Relaxed structures from a DFT study of the reaction Sb (adatom) + Si (top layer) → Sb (top layer) + Si (adatom) (incorporation of an adatom) on clean Si(001)-2×1

They can include metastable forms and reference structures, such as a clean host or a free molecule. Learned potentials proposed many of the starting structures, and made any amorphous part.

A slab (H32SbSi112, net moment 1 μB), relaxed in r2SCAN+rVV10 with the first 64 atoms held:
145
Lattice="15.3748 0 0 0 15.3748 0 0 0 25" pbc="T T F"
H 1.922 0.789 6
H 5.766 0.789 6
H 9.609 0.789 6
H 13.453 0.789 6
H 1.922 3.055 6
H 5.766 3.055 6
H 9.609 3.055 6
H 13.453 3.055 6
H 1.922 4.633 6
H 5.766 4.633 6
H 9.609 4.633 6
H 13.453 4.633 6
H 1.922 6.899 6
H 5.766 6.899 6
H 9.609 6.899 6
H 13.453 6.899 6
H 1.922 8.476 6
H 5.766 8.476 6
H 9.609 8.476 6
H 13.453 8.476 6
H 1.922 10.742 6
H 5.766 10.742 6
H 9.609 10.742 6
H 13.453 10.742 6
H 1.922 12.32 6
H 5.766 12.32 6
H 9.609 12.32 6
H 13.453 12.32 6
H 1.922 14.586 6
H 5.766 14.586 6
H 9.609 14.586 6
H 13.453 14.586 6
Si 1.922 1.922 6.968
Si 5.766 1.922 6.968
Si 9.609 1.922 6.968
Si 13.453 1.922 6.968
Si 1.922 5.766 6.968
Si 5.766 5.766 6.968
Si 9.609 5.766 6.968
Si 13.453 5.766 6.968
Si 1.922 9.609 6.968
Si 5.766 9.609 6.968
Si 9.609 9.609 6.968
Si 13.453 9.609 6.968
Si 1.922 13.453 6.968
Si 5.766 13.453 6.968
Si 9.609 13.453 6.968
Si 13.453 13.453 6.968
Si 0 1.922 8.327
Si 3.844 1.922 8.327
Si 7.687 1.922 8.327
Si 11.531 1.922 8.327
Si 0 5.766 8.327
Si 3.844 5.766 8.327
Si 7.687 5.766 8.327
Si 11.531 5.766 8.327
Si 0 9.609 8.327
Si 3.844 9.609 8.327
Si 7.687 9.609 8.327
Si 11.531 9.609 8.327
Si 0 13.453 8.327
Si 3.844 13.453 8.327
Si 7.687 13.453 8.327
Si 11.531 13.453 8.327
Si 3.898 0.003 9.691
Si 7.658 0.004 9.696
Si 11.589 -0.001 9.679
Si 15.365 0.003 9.695
Si 3.856 3.843 9.681
Si 7.642 3.833 9.662
Si 11.548 3.841 9.679
Si 15.314 3.846 9.689
Si 3.889 7.686 9.683
Si 7.686 7.697 9.667
Si 11.593 7.689 9.677
Si 15.352 7.686 9.688
Si 3.859 11.529 9.688
Si 7.622 11.532 9.684
Si 11.549 11.532 9.682
Si 15.327 11.525 9.696
Si 9.635 0.002 10.941
Si 9.581 3.839 10.935
Si 9.641 7.689 10.94
Si 9.579 11.534 10.937
Si 1.956 0.015 10.972
Si 1.898 3.826 10.96
Si 1.94 7.676 10.968
Si 1.91 11.517 10.975
Si 13.473 -0.001 11.134
Si 5.76 3.809 11.091
Si 13.416 3.837 11.135
Si 5.805 7.718 11.091
Si 13.469 7.688 11.139
Si 5.733 11.542 11.146
Si 13.424 11.534 11.139
Si 5.775 0.016 11.164
Si 1.931 1.93 12.32
Si 9.6 1.923 12.269
Si 1.787 5.747 12.278
Si 9.595 5.762 12.258
Si 1.907 9.583 12.311
Si 9.607 9.613 12.264
Si 1.924 13.453 12.281
Si 9.605 13.454 12.266
Si 5.847 5.762 12.402
Si 13.443 1.915 12.541
Si 13.416 5.76 12.533
Si 5.778 9.609 12.545
Si 13.439 9.614 12.543
Si 13.45 13.457 12.548
Si 5.735 1.946 12.585
Si 5.754 13.461 12.565
Si 3.807 5.762 13.544
Si 11.419 1.817 13.801
Si 0.078 2.044 13.805
Si 7.782 2.038 13.802
Si 0.028 5.644 13.819
Si 7.776 5.656 13.788
Si 11.402 5.867 13.792
Si 11.416 9.502 13.801
Si 3.764 9.557 13.832
Si 0.085 9.691 13.799
Si 7.796 9.727 13.801
Si 0.103 13.371 13.799
Si 7.791 13.352 13.802
Si 3.729 13.588 13.829
Si 11.421 13.562 13.801
Si 3.707 1.927 13.881
Si 0.972 0.03 14.54
Si 8.671 0.01 14.537
Si 10.52 3.841 14.534
Si 8.658 7.687 14.522
Si 10.537 11.534 14.536
Si 2.811 11.571 14.563
Si 0.607 7.666 14.842
Si 2.827 3.925 14.86
Si 2.956 7.593 14.882
Si 0.592 11.533 15.222
Si 3.188 0.041 15.257
Si 10.895 0.003 15.255
Si 0.493 3.845 15.304
Si 8.289 3.852 15.264
Si 10.88 7.681 15.25
Si 8.312 11.539 15.265
Sb 4.253 5.721 16.127

A slab (H32SbSi112, net moment 1 μB), relaxed in r2SCAN+rVV10 with the first 64 atoms held:
145
Lattice="15.3748 0 0 0 15.3748 0 0 0 25" pbc="T T F"
H 1.922 0.789 6
H 5.766 0.789 6
H 9.609 0.789 6
H 13.453 0.789 6
H 1.922 3.055 6
H 5.766 3.055 6
H 9.609 3.055 6
H 13.453 3.055 6
H 1.922 4.633 6
H 5.766 4.633 6
H 9.609 4.633 6
H 13.453 4.633 6
H 1.922 6.899 6
H 5.766 6.899 6
H 9.609 6.899 6
H 13.453 6.899 6
H 1.922 8.476 6
H 5.766 8.476 6
H 9.609 8.476 6
H 13.453 8.476 6
H 1.922 10.742 6
H 5.766 10.742 6
H 9.609 10.742 6
H 13.453 10.742 6
H 1.922 12.32 6
H 5.766 12.32 6
H 9.609 12.32 6
H 13.453 12.32 6
H 1.922 14.586 6
H 5.766 14.586 6
H 9.609 14.586 6
H 13.453 14.586 6
Si 1.922 1.922 6.968
Si 5.766 1.922 6.968
Si 9.609 1.922 6.968
Si 13.453 1.922 6.968
Si 1.922 5.766 6.968
Si 5.766 5.766 6.968
Si 9.609 5.766 6.968
Si 13.453 5.766 6.968
Si 1.922 9.609 6.968
Si 5.766 9.609 6.968
Si 9.609 9.609 6.968
Si 13.453 9.609 6.968
Si 1.922 13.453 6.968
Si 5.766 13.453 6.968
Si 9.609 13.453 6.968
Si 13.453 13.453 6.968
Si 0 1.922 8.327
Si 3.844 1.922 8.327
Si 7.687 1.922 8.327
Si 11.531 1.922 8.327
Si 0 5.766 8.327
Si 3.844 5.766 8.327
Si 7.687 5.766 8.327
Si 11.531 5.766 8.327
Si 0 9.609 8.327
Si 3.844 9.609 8.327
Si 7.687 9.609 8.327
Si 11.531 9.609 8.327
Si 0 13.453 8.327
Si 3.844 13.453 8.327
Si 7.687 13.453 8.327
Si 11.531 13.453 8.327
Si 3.873 0.004 9.696
Si 7.632 0.003 9.69
Si 11.54 0.003 9.695
Si 15.316 -0.001 9.68
Si 3.889 3.833 9.661
Si 7.675 3.843 9.68
Si 11.591 3.845 9.689
Si 15.357 3.841 9.679
Si 3.846 7.697 9.667
Si 7.644 7.686 9.684
Si 11.555 7.686 9.689
Si 15.313 7.689 9.678
Si 3.909 11.531 9.683
Si 7.672 11.529 9.687
Si 11.579 11.526 9.697
Si 15.357 11.533 9.683
Si 1.895 0.002 10.942
Si 1.95 3.84 10.935
Si 1.89 7.69 10.94
Si 1.953 11.535 10.937
Si 9.574 0.014 10.971
Si 9.632 3.826 10.96
Si 9.594 7.675 10.97
Si 9.621 11.516 10.975
Si 13.432 -0.001 11.136
Si 5.771 3.809 11.089
Si 13.489 3.837 11.137
Si 5.728 7.717 11.091
Si 13.437 7.688 11.141
Si 5.799 11.54 11.144
Si 13.482 11.535 11.141
Si 5.756 0.016 11.162
Si 1.93 1.925 12.27
Si 9.597 1.929 12.319
Si 9.746 5.746 12.28
Si 1.936 5.764 12.258
Si 1.925 9.614 12.264
Si 9.627 9.583 12.311
Si 1.929 13.454 12.268
Si 9.606 13.453 12.281
Si 5.686 5.761 12.4
Si 13.462 1.914 12.544
Si 13.489 5.76 12.534
Si 5.755 9.608 12.544
Si 13.467 9.615 12.546
Si 13.456 13.457 12.55
Si 5.795 1.947 12.582
Si 5.777 13.46 12.561
Si 7.724 5.761 13.542
Si 0.113 1.815 13.804
Si 3.751 2.041 13.801
Si 11.45 2.041 13.806
Si 11.504 5.647 13.821
Si 3.756 5.659 13.786
Si 0.13 5.866 13.791
Si 0.116 9.501 13.803
Si 7.769 9.554 13.829
Si 3.737 9.73 13.8
Si 11.446 9.688 13.801
Si 3.746 13.354 13.804
Si 11.426 13.373 13.801
Si 0.112 13.559 13.802
Si 7.799 13.587 13.826
Si 7.82 1.926 13.879
Si 2.87 0.011 14.538
Si 10.546 0.03 14.538
Si 1.011 3.84 14.535
Si 2.875 7.69 14.521
Si 0.998 11.531 14.538
Si 8.714 11.57 14.564
Si 8.7 3.923 14.862
Si 8.581 7.591 14.88
Si 10.929 7.666 14.856
Si 10.933 11.534 15.219
Si 0.645 0 15.253
Si 8.329 0.039 15.258
Si 11.036 3.845 15.301
Si 3.243 3.854 15.262
Si 0.654 7.679 15.25
Si 3.224 11.54 15.267
Sb 7.275 5.722 16.124

A slab (H32SbSi112, net moment 1 μB), relaxed in r2SCAN+rVV10 with the first 64 atoms held:
145
Lattice="15.3748 0 0 0 15.3748 0 0 0 25" pbc="T T F"
H 1.922 0.789 6
H 5.766 0.789 6
H 9.609 0.789 6
H 13.453 0.789 6
H 1.922 3.055 6
H 5.766 3.055 6
H 9.609 3.055 6
H 13.453 3.055 6
H 1.922 4.633 6
H 5.766 4.633 6
H 9.609 4.633 6
H 13.453 4.633 6
H 1.922 6.899 6
H 5.766 6.899 6
H 9.609 6.899 6
H 13.453 6.899 6
H 1.922 8.476 6
H 5.766 8.476 6
H 9.609 8.476 6
H 13.453 8.476 6
H 1.922 10.742 6
H 5.766 10.742 6
H 9.609 10.742 6
H 13.453 10.742 6
H 1.922 12.32 6
H 5.766 12.32 6
H 9.609 12.32 6
H 13.453 12.32 6
H 1.922 14.586 6
H 5.766 14.586 6
H 9.609 14.586 6
H 13.453 14.586 6
Si 1.922 1.922 6.968
Si 5.766 1.922 6.968
Si 9.609 1.922 6.968
Si 13.453 1.922 6.968
Si 1.922 5.766 6.968
Si 5.766 5.766 6.968
Si 9.609 5.766 6.968
Si 13.453 5.766 6.968
Si 1.922 9.609 6.968
Si 5.766 9.609 6.968
Si 9.609 9.609 6.968
Si 13.453 9.609 6.968
Si 1.922 13.453 6.968
Si 5.766 13.453 6.968
Si 9.609 13.453 6.968
Si 13.453 13.453 6.968
Si 0 1.922 8.327
Si 3.844 1.922 8.327
Si 7.687 1.922 8.327
Si 11.531 1.922 8.327
Si 0 5.766 8.327
Si 3.844 5.766 8.327
Si 7.687 5.766 8.327
Si 11.531 5.766 8.327
Si 0 9.609 8.327
Si 3.844 9.609 8.327
Si 7.687 9.609 8.327
Si 11.531 9.609 8.327
Si 0 13.453 8.327
Si 3.844 13.453 8.327
Si 7.687 13.453 8.327
Si 11.531 13.453 8.327
Si 3.862 0 9.688
Si 7.624 0 9.684
Si 11.545 0 9.687
Si 15.311 0 9.682
Si 3.904 3.841 9.678
Si 7.669 3.841 9.681
Si 11.59 3.843 9.684
Si 15.357 3.842 9.683
Si 3.862 7.687 9.687
Si 7.637 7.687 9.687
Si 11.551 7.687 9.686
Si 15.31 7.687 9.684
Si 3.904 11.533 9.678
Si 7.67 11.534 9.681
Si 11.59 11.532 9.684
Si 15.357 11.533 9.683
Si 1.891 0 10.942
Si 9.576 0 10.946
Si 1.952 3.843 10.938
Si 9.633 3.841 10.943
Si 1.891 7.687 10.941
Si 1.952 11.531 10.938
Si 9.632 11.534 10.943
Si 9.59 7.687 10.955
Si 5.739 0 11.146
Si 13.425 0 11.142
Si 5.791 3.833 11.131
Si 13.481 3.843 11.139
Si 5.746 7.687 11.138
Si 13.426 7.687 11.148
Si 5.79 11.541 11.131
Si 13.481 11.532 11.139
Si 1.923 1.923 12.267
Si 9.614 1.921 12.273
Si 1.922 5.764 12.266
Si 9.642 5.758 12.27
Si 1.922 9.611 12.266
Si 9.643 9.616 12.268
Si 1.923 13.451 12.267
Si 9.615 13.453 12.274
Si 13.455 1.921 12.549
Si 5.749 5.754 12.532
Si 5.748 9.62 12.532
Si 13.455 13.454 12.549
Si 5.769 1.922 12.556
Si 13.451 5.756 12.552
Si 13.452 9.618 12.552
Si 5.77 13.452 12.556
Si 0.108 1.816 13.804
Si 7.798 1.799 13.813
Si 3.739 2.031 13.803
Si 11.43 2.024 13.811
Si 3.735 5.654 13.802
Si 11.421 5.665 13.796
Si 7.786 5.766 13.76
Si 0.106 5.87 13.8
Si 0.106 9.503 13.801
Si 7.786 9.607 13.758
Si 3.735 9.723 13.802
Si 11.421 9.709 13.795
Si 3.739 13.345 13.803
Si 11.431 13.351 13.812
Si 0.108 13.556 13.804
Si 7.798 13.575 13.814
Si 2.853 0.001 14.531
Si 10.541 0 14.544
Si 0.994 3.844 14.539
Si 8.734 3.793 14.549
Si 2.857 7.688 14.532
Si 0.995 11.528 14.539
Si 8.733 11.58 14.547
Si 8.507 7.687 14.893
Si 10.867 7.688 14.864
Si 0.632 -0.001 15.257
Si 8.316 0 15.281
Si 3.219 3.843 15.267
Si 10.945 3.847 15.264
Si 0.634 7.686 15.256
Si 3.22 11.533 15.267
Si 10.945 11.527 15.263
Sb 9.696 7.691 17.173

A slab (H32SbSi112, net moment 1 μB), relaxed in r2SCAN+rVV10 with the first 64 atoms held:
145
Lattice="15.3748 0 0 0 15.3748 0 0 0 25" pbc="T T F"
H 1.922 0.789 6
H 5.766 0.789 6
H 9.609 0.789 6
H 13.453 0.789 6
H 1.922 3.055 6
H 5.766 3.055 6
H 9.609 3.055 6
H 13.453 3.055 6
H 1.922 4.633 6
H 5.766 4.633 6
H 9.609 4.633 6
H 13.453 4.633 6
H 1.922 6.899 6
H 5.766 6.899 6
H 9.609 6.899 6
H 13.453 6.899 6
H 1.922 8.476 6
H 5.766 8.476 6
H 9.609 8.476 6
H 13.453 8.476 6
H 1.922 10.742 6
H 5.766 10.742 6
H 9.609 10.742 6
H 13.453 10.742 6
H 1.922 12.32 6
H 5.766 12.32 6
H 9.609 12.32 6
H 13.453 12.32 6
H 1.922 14.586 6
H 5.766 14.586 6
H 9.609 14.586 6
H 13.453 14.586 6
Si 1.922 1.922 6.968
Si 5.766 1.922 6.968
Si 9.609 1.922 6.968
Si 13.453 1.922 6.968
Si 1.922 5.766 6.968
Si 5.766 5.766 6.968
Si 9.609 5.766 6.968
Si 13.453 5.766 6.968
Si 1.922 9.609 6.968
Si 5.766 9.609 6.968
Si 9.609 9.609 6.968
Si 13.453 9.609 6.968
Si 1.922 13.453 6.968
Si 5.766 13.453 6.968
Si 9.609 13.453 6.968
Si 13.453 13.453 6.968
Si 0 1.922 8.327
Si 3.844 1.922 8.327
Si 7.687 1.922 8.327
Si 11.531 1.922 8.327
Si 0 5.766 8.327
Si 3.844 5.766 8.327
Si 7.687 5.766 8.327
Si 11.531 5.766 8.327
Si 0 9.609 8.327
Si 3.844 9.609 8.327
Si 7.687 9.609 8.327
Si 11.531 9.609 8.327
Si 0 13.453 8.327
Si 3.844 13.453 8.327
Si 7.687 13.453 8.327
Si 11.531 13.453 8.327
Si 3.862 0.001 9.684
Si 7.628 0.001 9.684
Si 11.549 0.003 9.681
Si 15.315 0.002 9.678
Si 3.908 3.844 9.682
Si 7.673 3.844 9.687
Si 11.594 3.844 9.684
Si 15.357 3.844 9.687
Si 3.862 7.686 9.683
Si 7.628 7.687 9.684
Si 11.548 7.684 9.682
Si 15.315 7.685 9.678
Si 3.909 11.531 9.684
Si 7.667 11.531 9.686
Si 11.581 11.531 9.687
Si 15.357 11.531 9.686
Si 1.892 0.001 10.939
Si 9.586 0.002 10.942
Si 1.953 3.844 10.94
Si 9.641 3.844 10.947
Si 1.892 7.687 10.939
Si 9.585 7.684 10.942
Si 1.953 11.532 10.94
Si 9.628 11.531 10.954
Si 5.738 0.001 11.139
Si 13.428 0.01 11.131
Si 5.794 3.844 11.142
Si 13.479 3.844 11.145
Si 5.737 7.686 11.139
Si 13.428 7.677 11.131
Si 5.792 11.531 11.148
Si 13.473 11.531 11.138
Si 1.92 1.922 12.266
Si 9.604 1.921 12.272
Si 1.92 5.766 12.267
Si 9.604 5.765 12.275
Si 1.922 9.608 12.265
Si 9.575 9.602 12.268
Si 1.922 13.454 12.266
Si 9.576 13.46 12.269
Si 5.764 1.923 12.549
Si 5.763 5.765 12.549
Si 13.47 9.598 12.532
Si 13.469 13.464 12.532
Si 13.449 1.922 12.556
Si 13.449 5.766 12.555
Si 5.767 9.6 12.552
Si 5.768 13.462 12.552
Si 0.106 1.814 13.804
Si 7.788 1.819 13.809
Si 3.735 2.03 13.802
Si 11.42 2.043 13.813
Si 11.421 5.643 13.815
Si 3.735 5.66 13.802
Si 0.106 5.873 13.804
Si 7.786 5.868 13.812
Si 0.11 9.497 13.802
Si 7.797 9.509 13.794
Si 11.432 9.611 13.758
Si 3.738 9.716 13.8
Si 3.739 13.348 13.8
Si 11.432 13.45 13.76
Si 0.109 13.565 13.803
Si 7.798 13.553 13.796
Si 2.851 0 14.536
Si 10.484 0.049 14.548
Si 0.992 3.843 14.537
Si 8.676 3.845 14.541
Si 10.484 7.638 14.549
Si 2.85 7.69 14.536
Si 0.988 11.531 14.533
Si 8.35 11.531 14.864
Si 10.71 11.53 14.893
Si 0.627 0.002 15.265
Si 3.215 3.845 15.26
Si 10.899 3.843 15.278
Si 0.627 7.685 15.265
Si 8.272 7.692 15.264
Si 3.212 11.532 15.257
Si 8.272 15.372 15.264
Sb 9.519 11.527 17.173

A slab (H32SbSi112, net moment 1 μB), relaxed in r2SCAN+rVV10 with the first 64 atoms held:
145
Lattice="15.3748 0 0 0 15.3748 0 0 0 25" pbc="T T F"
H 1.922 0.789 6
H 5.766 0.789 6
H 9.609 0.789 6
H 13.453 0.789 6
H 1.922 3.055 6
H 5.766 3.055 6
H 9.609 3.055 6
H 13.453 3.055 6
H 1.922 4.633 6
H 5.766 4.633 6
H 9.609 4.633 6
H 13.453 4.633 6
H 1.922 6.899 6
H 5.766 6.899 6
H 9.609 6.899 6
H 13.453 6.899 6
H 1.922 8.476 6
H 5.766 8.476 6
H 9.609 8.476 6
H 13.453 8.476 6
H 1.922 10.742 6
H 5.766 10.742 6
H 9.609 10.742 6
H 13.453 10.742 6
H 1.922 12.32 6
H 5.766 12.32 6
H 9.609 12.32 6
H 13.453 12.32 6
H 1.922 14.586 6
H 5.766 14.586 6
H 9.609 14.586 6
H 13.453 14.586 6
Si 1.922 1.922 6.968
Si 5.766 1.922 6.968
Si 9.609 1.922 6.968
Si 13.453 1.922 6.968
Si 1.922 5.766 6.968
Si 5.766 5.766 6.968
Si 9.609 5.766 6.968
Si 13.453 5.766 6.968
Si 1.922 9.609 6.968
Si 5.766 9.609 6.968
Si 9.609 9.609 6.968
Si 13.453 9.609 6.968
Si 1.922 13.453 6.968
Si 5.766 13.453 6.968
Si 9.609 13.453 6.968
Si 13.453 13.453 6.968
Si 0 1.922 8.327
Si 3.844 1.922 8.327
Si 7.687 1.922 8.327
Si 11.531 1.922 8.327
Si 0 5.766 8.327
Si 3.844 5.766 8.327
Si 7.687 5.766 8.327
Si 11.531 5.766 8.327
Si 0 9.609 8.327
Si 3.844 9.609 8.327
Si 7.687 9.609 8.327
Si 11.531 9.609 8.327
Si 0 13.453 8.327
Si 3.844 13.453 8.327
Si 7.687 13.453 8.327
Si 11.531 13.453 8.327
Si 15.359 0.002 9.685
Si 3.861 3.84 9.683
Si 15.302 3.85 9.693
Si 7.653 3.854 9.709
Si 11.547 3.85 9.699
Si 3.896 7.681 9.672
Si 7.653 7.672 9.668
Si 11.594 7.678 9.671
Si 15.364 7.677 9.673
Si 3.857 11.539 9.68
Si 7.623 11.543 9.675
Si 11.55 11.541 9.678
Si 15.319 11.54 9.672
Si 3.916 15.369 9.69
Si 7.678 15.369 9.696
Si 11.579 15.368 9.698
Si 1.957 0.002 10.94
Si 1.89 3.841 10.94
Si 9.624 7.637 10.899
Si 1.949 7.685 10.938
Si 1.891 11.534 10.939
Si 9.578 11.577 10.925
Si 9.609 3.875 11.01
Si 9.628 15.35 10.988
Si 13.48 0.012 11.142
Si 5.74 3.827 11.136
Si 5.774 7.668 11.12
Si 13.489 7.662 11.112
Si 5.733 11.547 11.127
Si 13.439 11.558 11.119
Si 13.412 3.866 11.172
Si 5.807 15.355 11.161
Si 9.573 9.594 12.097
Si 1.925 1.922 12.271
Si 9.625 1.919 12.28
Si 1.913 5.763 12.264
Si 1.914 9.609 12.263
Si 1.932 13.455 12.266
Si 9.624 5.818 12.373
Si 13.501 9.599 12.449
Si 9.631 13.429 12.362
Si 5.742 5.745 12.535
Si 5.713 9.612 12.482
Si 5.77 1.907 12.556
Si 13.453 1.932 12.56
Si 13.427 5.797 12.606
Si 5.786 13.431 12.596
Si 13.466 13.474 12.555
Si 11.415 9.607 13.494
Si 7.774 9.566 13.592
Si 3.741 1.812 13.809
Si 11.428 1.849 13.816
Si 0.11 2.029 13.808
Si 7.807 1.977 13.799
Si 7.753 5.646 13.795
Si 0.106 5.66 13.808
Si 3.726 5.871 13.797
Si 3.729 9.502 13.793
Si 0.095 9.715 13.791
Si 0.117 13.35 13.799
Si 3.739 13.558 13.812
Si 11.461 13.579 13.845
Si 7.805 13.335 13.934
Si 11.43 5.945 13.983
Si 0.998 0.001 14.543
Si 2.851 3.841 14.54
Si 0.991 7.691 14.531
Si 2.844 11.529 14.535
Si 10.526 3.872 14.574
Si 8.742 15.361 14.588
Si 8.293 7.671 14.796
Si 10.933 11.478 14.753
Si 8.611 11.299 14.91
Si 10.61 8.018 15.024
Si 8.304 3.819 15.198
Si 3.221 0 15.27
Si 10.955 0.032 15.28
Si 0.628 3.844 15.267
Si 3.216 7.69 15.257
Si 0.618 11.527 15.255
Sb 10.182 10.124 16.876

A slab (H32SbSi112, net moment 1 μB), relaxed in r2SCAN+rVV10 with the first 64 atoms held:
145
Lattice="15.3748 0 0 0 15.3748 0 0 0 25" pbc="T T F"
H 1.922 0.789 6
H 5.766 0.789 6
H 9.609 0.789 6
H 13.453 0.789 6
H 1.922 3.055 6
H 5.766 3.055 6
H 9.609 3.055 6
H 13.453 3.055 6
H 1.922 4.633 6
H 5.766 4.633 6
H 9.609 4.633 6
H 13.453 4.633 6
H 1.922 6.899 6
H 5.766 6.899 6
H 9.609 6.899 6
H 13.453 6.899 6
H 1.922 8.476 6
H 5.766 8.476 6
H 9.609 8.476 6
H 13.453 8.476 6
H 1.922 10.742 6
H 5.766 10.742 6
H 9.609 10.742 6
H 13.453 10.742 6
H 1.922 12.32 6
H 5.766 12.32 6
H 9.609 12.32 6
H 13.453 12.32 6
H 1.922 14.586 6
H 5.766 14.586 6
H 9.609 14.586 6
H 13.453 14.586 6
Si 1.922 1.922 6.968
Si 5.766 1.922 6.968
Si 9.609 1.922 6.968
Si 13.453 1.922 6.968
Si 1.922 5.766 6.968
Si 5.766 5.766 6.968
Si 9.609 5.766 6.968
Si 13.453 5.766 6.968
Si 1.922 9.609 6.968
Si 5.766 9.609 6.968
Si 9.609 9.609 6.968
Si 13.453 9.609 6.968
Si 1.922 13.453 6.968
Si 5.766 13.453 6.968
Si 9.609 13.453 6.968
Si 13.453 13.453 6.968
Si 0 1.922 8.327
Si 3.844 1.922 8.327
Si 7.687 1.922 8.327
Si 11.531 1.922 8.327
Si 0 5.766 8.327
Si 3.844 5.766 8.327
Si 7.687 5.766 8.327
Si 11.531 5.766 8.327
Si 0 9.609 8.327
Si 3.844 9.609 8.327
Si 7.687 9.609 8.327
Si 11.531 9.609 8.327
Si 0 13.453 8.327
Si 3.844 13.453 8.327
Si 7.687 13.453 8.327
Si 11.531 13.453 8.327
Si 15.357 0.004 9.683
Si 3.86 3.842 9.685
Si 11.541 3.849 9.696
Si 15.303 3.849 9.689
Si 7.639 3.851 9.698
Si 3.9 7.679 9.672
Si 7.668 7.677 9.678
Si 11.596 7.676 9.675
Si 15.362 7.68 9.68
Si 3.854 11.541 9.673
Si 7.625 11.54 9.671
Si 11.565 11.546 9.668
Si 15.322 11.537 9.672
Si 3.917 15.369 9.693
Si 7.672 15.368 9.699
Si 11.565 15.364 9.709
Si 1.954 0.003 10.94
Si 1.887 3.842 10.94
Si 9.641 7.641 10.925
Si 1.953 7.685 10.939
Si 1.894 11.533 10.938
Si 9.594 11.581 10.9
Si 9.591 3.869 10.988
Si 9.609 15.342 11.011
Si 13.478 0.017 11.137
Si 5.738 3.832 11.142
Si 5.78 7.66 11.119
Si 13.485 7.671 11.126
Si 5.729 11.556 11.112
Si 13.444 11.55 11.12
Si 13.412 3.863 11.16
Si 5.807 15.353 11.172
Si 9.646 9.624 12.097
Si 1.919 1.922 12.271
Si 9.593 1.925 12.28
Si 1.912 5.764 12.266
Si 1.93 9.609 12.263
Si 1.93 13.455 12.264
Si 9.588 5.79 12.362
Si 5.718 9.62 12.45
Si 9.596 13.399 12.374
Si 13.506 9.606 12.481
Si 13.476 13.473 12.535
Si 5.765 1.912 12.56
Si 13.448 1.936 12.556
Si 5.753 5.745 12.555
Si 13.432 5.787 12.595
Si 5.792 13.421 12.606
Si 7.805 9.611 13.494
Si 11.445 9.65 13.591
Si 3.734 1.815 13.808
Si 11.411 1.866 13.799
Si 0.103 2.032 13.809
Si 7.79 1.997 13.817
Si 7.758 5.641 13.846
Si 0.105 5.66 13.812
Si 3.727 5.869 13.799
Si 3.749 9.504 13.791
Si 0.115 9.717 13.793
Si 0.118 13.348 13.797
Si 3.738 13.559 13.807
Si 11.466 13.572 13.796
Si 11.414 5.883 13.933
Si 7.788 13.273 13.984
Si 0.992 0.002 14.539
Si 2.846 3.843 14.543
Si 0.999 7.69 14.534
Si 2.853 11.527 14.53
Si 10.476 3.857 14.587
Si 8.693 15.347 14.569
Si 8.287 7.741 14.755
Si 10.926 11.546 14.794
Si 10.61 7.919 14.911
Si 8.608 11.201 15.024
Si 10.912 0.024 15.197
Si 3.215 0 15.266
Si 0.623 3.844 15.27
Si 8.263 3.812 15.28
Si 3.226 7.691 15.254
Si 0.628 11.529 15.256
Sb 9.039 9.1 16.876
